Relaxed point defects in Ba3TiCo11As36 (P-3)

Each is one defect in a periodic cell, named by the atoms that it adds and removes. Nearby atoms may have rearranged, and its site needn't be the most stable one. Unless it was free, the lattice is the bulk crystal's, which may come from another functional.

One interstitial H atom (As36Ba3Co11HTi, net moment 5.9 μB), relaxed in r2SCAN with the lattice free:
52
Lattice="0 0 7.2922 5.971 10.342 7.2922 -11.9419 0 7.2922" pbc="T T T"
Ba -0.025 0.002 0.19
As -2.243 0.161 2.395
Ti -0.025 0.002 3.686
As -3.945 1.194 3.905
As -0.991 2.029 4.871
As 0.895 5.027 4.853
H -0.025 0.002 5.316
As -6.891 0.514 5.794
Co -3.039 1.765 6.067
As 0.892 2.949 6.33
As -1.189 5.163 7.248
As 2.058 6.755 7.248
As -5.074 1.576 7.294
As -8.925 0.682 8.214
As -2.135 2.296 8.214
Co -5.996 3.449 8.487
Co -0.014 3.493 8.479
Co 2.916 8.608 8.479
As 2.061 4.643 8.746
As -3.019 6.217 8.746
As -7.144 1.715 9.694
As -10.72 1.843 9.687
As -3.92 3.322 9.694
Ba -0.025 6.896 9.69
As -0.967 4.015 10.644
As 2.941 7.522 10.644
Co -5.98 0.002 10.915
Co -3.018 5.187 10.915
Co 2.952 5.159 10.915
As -8.974 2.801 11.197
As -5.069 6.353 11.197
Ba -5.996 3.449 12.144
As -2.104 7.034 12.145
As 1.134 8.628 12.145
As 4.673 8.494 12.163
As -3.007 4.142 13.086
As -8.09 5.691 13.086
Co -0.025 6.896 13.349
Co -8.934 1.73 13.359
Co -6.016 6.852 13.359
As -3.903 8.076 13.622
As 2.935 9.665 13.622
As -0.944 8.771 14.54
As -8.08 3.587 14.586
As -4.835 5.184 14.586
As -6.928 7.369 15.506
Co -2.978 8.588 15.771
As 0.883 9.829 16.038
As -6.924 5.31 16.986
As -5.025 8.343 16.979
As -2.05 9.152 17.937
As -3.758 10.166 19.456
